Relaxed structures: MgZr3C2

In MgZr3C2, one C atom in 12 was replaced by B or N. All runs used one cell of 36 atoms, in which the atoms and the lattice relaxed.

MgZr3C2 (P63/mmc), relaxed in r2SCAN+D3(BJ):
{"group": "P6_3/mmc", "cell": {"a": 3.332, "c": 21.139}, "sites": [["C", "4f", "1/3", "2/3", 0.567], ["Mg", "2b", 0, 0, 0.25], ["Zr", "2a", 0, 0, 0], ["Zr", "4f", "1/3", "2/3", 0.122]]}

MgZr3C2 (P63/mmc), relaxed in HSE06:
{"group": "P6_3/mmc", "cell": {"a": 3.332, "c": 21.251}, "sites": [["C", "4f", "1/3", "2/3", 0.5666], ["Mg", "2b", 0, 0, 0.25], ["Zr", "2a", 0, 0, 0], ["Zr", "4f", "1/3", "2/3", 0.1208]]}

MgZr3C2 (P63/mmc), relaxed in HSEsol:
{"group": "P6_3/mmc", "cell": {"a": 3.313, "c": 21.14}, "sites": [["C", "4f", "1/3", "2/3", 0.0665], ["Mg", "2b", 0, 0, 0.25], ["Zr", "2a", 0, 0, 0], ["Zr", "4f", "1/3", "2/3", 0.6208]]}

B substituting for C in MgZr3C2 (P63/mmc), 1 in 12, relaxed in r2SCAN:
{"group": "P31m", "cell": {"a": 5.806, "c": 21.365}, "sites": [["B", "1a", 0, 0, 0.4327], ["C", "1a", 0, 0, 0.066], ["C", "2b", "1/3", "2/3", 0.066], ["C", "2b", "1/3", "2/3", 0.434], ["C", "3c", 0, 0.6663, 0.5679], ["C", "3c", 0, 0.6666, 0.9331], ["Mg", "3c", 0, 0.3327, 0.7506], ["Mg", "3c", 0, 0.3349, 0.2484], ["Zr", "1a", 0, 0, 0.6215], ["Zr", "1a", 0, 0, 0.879], ["Zr", "2b", "1/3", "2/3", 0.6223], ["Zr", "2b", "1/3", "2/3", 0.8789], ["Zr", "3c", 0, 0.3334, 0.9996], ["Zr", "3c", 0, 0.3366, 0.5012], ["Zr", "3c", 0, 0.657, 0.3784], ["Zr", "3c", 0, 0.6669, 0.1202]]}

B substituting for C in MgZr3C2 (P63/mmc), 1 in 12, relaxed in PBEsol:
{"group": "P31m", "cell": {"a": 5.757, "c": 21.152}, "sites": [["B", "1a", 0, 0, 0.4326], ["C", "1a", 0, 0, 0.0659], ["C", "2b", "1/3", "2/3", 0.066], ["C", "2b", "1/3", "2/3", 0.4341], ["C", "3c", 0, 0.6665, 0.5677], ["C", "3c", 0, 0.6666, 0.9333], ["Mg", "3c", 0, 0.3328, 0.7506], ["Mg", "3c", 0, 0.3346, 0.2485], ["Zr", "1a", 0, 0, 0.6215], ["Zr", "1a", 0, 0, 0.8792], ["Zr", "2b", "1/3", "2/3", 0.6223], ["Zr", "2b", "1/3", "2/3", 0.879], ["Zr", "3c", 0, 0.3334, 0.9996], ["Zr", "3c", 0, 0.3371, 0.5013], ["Zr", "3c", 0, 0.6564, 0.3782], ["Zr", "3c", 0, 0.6669, 0.1202]]}

B substituting for C in MgZr3C2 (P63/mmc), 1 in 12, relaxed in r2SCAN+D3(BJ):
{"group": "P31m", "cell": {"a": 5.783, "c": 21.214}, "sites": [["B", "1a", 0, 0, 0.4323], ["C", "1a", 0, 0, 0.0663], ["C", "2b", "1/3", "2/3", 0.0663], ["C", "2b", "1/3", "2/3", 0.4338], ["C", "3c", 0, 0.6663, 0.5682], ["C", "3c", 0, 0.6666, 0.9328], ["Mg", "3c", 0, 0.3327, 0.7506], ["Mg", "3c", 0, 0.3348, 0.2485], ["Zr", "1a", 0, 0, 0.6222], ["Zr", "1a", 0, 0, 0.8783], ["Zr", "2b", "1/3", "2/3", 0.623], ["Zr", "2b", "1/3", "2/3", 0.8782], ["Zr", "3c", 0, 0.3334, 0.9996], ["Zr", "3c", 0, 0.3367, 0.5012], ["Zr", "3c", 0, 0.6571, 0.3776], ["Zr", "3c", 0, 0.6669, 0.121]]}

B substituting for C in MgZr3C2 (P63/mmc), 1 in 12, relaxed in HSE06:
{"group": "P31m", "cell": {"a": 5.784, "c": 21.342}, "sites": [["B", "1a", 0, 0, 0.433], ["C", "1a", 0, 0, 0.0657], ["C", "2b", "1/3", "2/3", 0.0657], ["C", "2b", "1/3", "2/3", 0.4343], ["C", "3c", 0, 0.6663, 0.5677], ["C", "3c", 0, 0.6666, 0.9332], ["Mg", "3c", 0, 0.3327, 0.7506], ["Mg", "3c", 0, 0.3353, 0.2485], ["Zr", "1a", 0, 0, 0.6211], ["Zr", "1a", 0, 0, 0.8794], ["Zr", "2b", "1/3", "2/3", 0.6218], ["Zr", "2b", "1/3", "2/3", 0.8793], ["Zr", "3c", 0, 0.3334, 0.9995], ["Zr", "3c", 0, 0.3366, 0.5013], ["Zr", "3c", 0, 0.6569, 0.379], ["Zr", "3c", 0, 0.6669, 0.1196]]}

N substituting for C in MgZr3C2 (P63/mmc), 1 in 12, relaxed in r2SCAN:
{"group": "P31m", "cell": {"a": 5.786, "c": 21.219}, "sites": [["C", "1a", 0, 0, 0.0675], ["C", "2b", "1/3", "2/3", 0.0675], ["C", "2b", "1/3", "2/3", 0.4329], ["C", "3c", 0, 0.6667, 0.9335], ["C", "3c", 0, 0.6669, 0.5656], ["Mg", "3c", 0, 0.3328, 0.2512], ["Mg", "3c", 0, 0.3334, 0.7495], ["N", "1a", 0, 0, 0.4331], ["Zr", "1a", 0, 0, 0.6206], ["Zr", "1a", 0, 0, 0.8787], ["Zr", "2b", "1/3", "2/3", 0.6203], ["Zr", "2b", "1/3", "2/3", 0.8788], ["Zr", "3c", 0, 0.3333, 0.0005], ["Zr", "3c", 0, 0.3337, 0.4992], ["Zr", "3c", 0, 0.6666, 0.1222], ["Zr", "3c", 0, 0.6692, 0.3787]]}

N substituting for C in MgZr3C2 (P63/mmc), 1 in 12, relaxed in PBEsol:
{"group": "P31m", "cell": {"a": 5.739, "c": 21.014}, "sites": [["C", "1a", 0, 0, 0.0674], ["C", "2b", "1/3", "2/3", 0.0673], ["C", "2b", "1/3", "2/3", 0.433], ["C", "3c", 0, 0.6667, 0.9336], ["C", "3c", 0, 0.6668, 0.5655], ["Mg", "3c", 0, 0.3331, 0.2514], ["Mg", "3c", 0, 0.3333, 0.7494], ["N", "1a", 0, 0, 0.4332], ["Zr", "1a", 0, 0, 0.6206], ["Zr", "1a", 0, 0, 0.8788], ["Zr", "2b", "1/3", "2/3", 0.6202], ["Zr", "2b", "1/3", "2/3", 0.8789], ["Zr", "3c", 0, 0.3331, 0.4992], ["Zr", "3c", 0, 0.3333, 0.0004], ["Zr", "3c", 0, 0.6666, 0.1221], ["Zr", "3c", 0, 0.6693, 0.3788]]}

N substituting for C in MgZr3C2 (P63/mmc), 1 in 12, relaxed in r2SCAN+D3(BJ):
{"group": "P31m", "cell": {"a": 5.763, "c": 21.074}, "sites": [["C", "1a", 0, 0, 0.0677], ["C", "2b", "1/3", "2/3", 0.0678], ["C", "2b", "1/3", "2/3", 0.4326], ["C", "3c", 0, 0.6667, 0.9332], ["C", "3c", 0, 0.6669, 0.5659], ["Mg", "3c", 0, 0.3328, 0.2512], ["Mg", "3c", 0, 0.3335, 0.7495], ["N", "1a", 0, 0, 0.433], ["Zr", "1a", 0, 0, 0.6213], ["Zr", "1a", 0, 0, 0.878], ["Zr", "2b", "1/3", "2/3", 0.621], ["Zr", "2b", "1/3", "2/3", 0.878], ["Zr", "3c", 0, 0.3333, 0.0004], ["Zr", "3c", 0, 0.3336, 0.4992], ["Zr", "3c", 0, 0.6666, 0.1229], ["Zr", "3c", 0, 0.6692, 0.378]]}

N substituting for C in MgZr3C2 (P63/mmc), 1 in 12, relaxed in HSE06:
{"group": "P31m", "cell": {"a": 5.763, "c": 21.179}, "sites": [["C", "1a", 0, 0, 0.0674], ["C", "2b", "1/3", "2/3", 0.0674], ["C", "2b", "1/3", "2/3", 0.4331], ["C", "3c", 0, 0.6667, 0.9338], ["C", "3c", 0, 0.6669, 0.5653], ["Mg", "3c", 0, 0.3328, 0.2512], ["Mg", "3c", 0, 0.3335, 0.7495], ["N", "1a", 0, 0, 0.4332], ["Zr", "1a", 0, 0, 0.6201], ["Zr", "1a", 0, 0, 0.8792], ["Zr", "2b", "1/3", "2/3", 0.6197], ["Zr", "2b", "1/3", "2/3", 0.8793], ["Zr", "3c", 0, 0.3333, 0.0005], ["Zr", "3c", 0, 0.3337, 0.4991], ["Zr", "3c", 0, 0.6666, 0.1219], ["Zr", "3c", 0, 0.669, 0.3791]]}

N substituting for C in MgZr3C2 (P63/mmc), 1 in 12, relaxed in HSEsol:
{"group": "P31m", "cell": {"a": 5.731, "c": 21.066}, "sites": [["C", "1a", 0, 0, 0.0674], ["C", "2b", "1/3", "2/3", 0.0674], ["C", "2b", "1/3", "2/3", 0.4331], ["C", "3c", 0, 0.6667, 0.9338], ["C", "3c", 0, 0.6668, 0.5653], ["Mg", "3c", 0, 0.3329, 0.2512], ["Mg", "3c", 0, 0.3335, 0.7495], ["N", "1a", 0, 0, 0.4334], ["Zr", "1a", 0, 0, 0.6201], ["Zr", "1a", 0, 0, 0.8792], ["Zr", "2b", "1/3", "2/3", 0.6197], ["Zr", "2b", "1/3", "2/3", 0.8792], ["Zr", "3c", 0, 0.3333, 0.0005], ["Zr", "3c", 0, 0.3334, 0.4991], ["Zr", "3c", 0, 0.6666, 0.1219], ["Zr", "3c", 0, 0.6692, 0.3791]]}
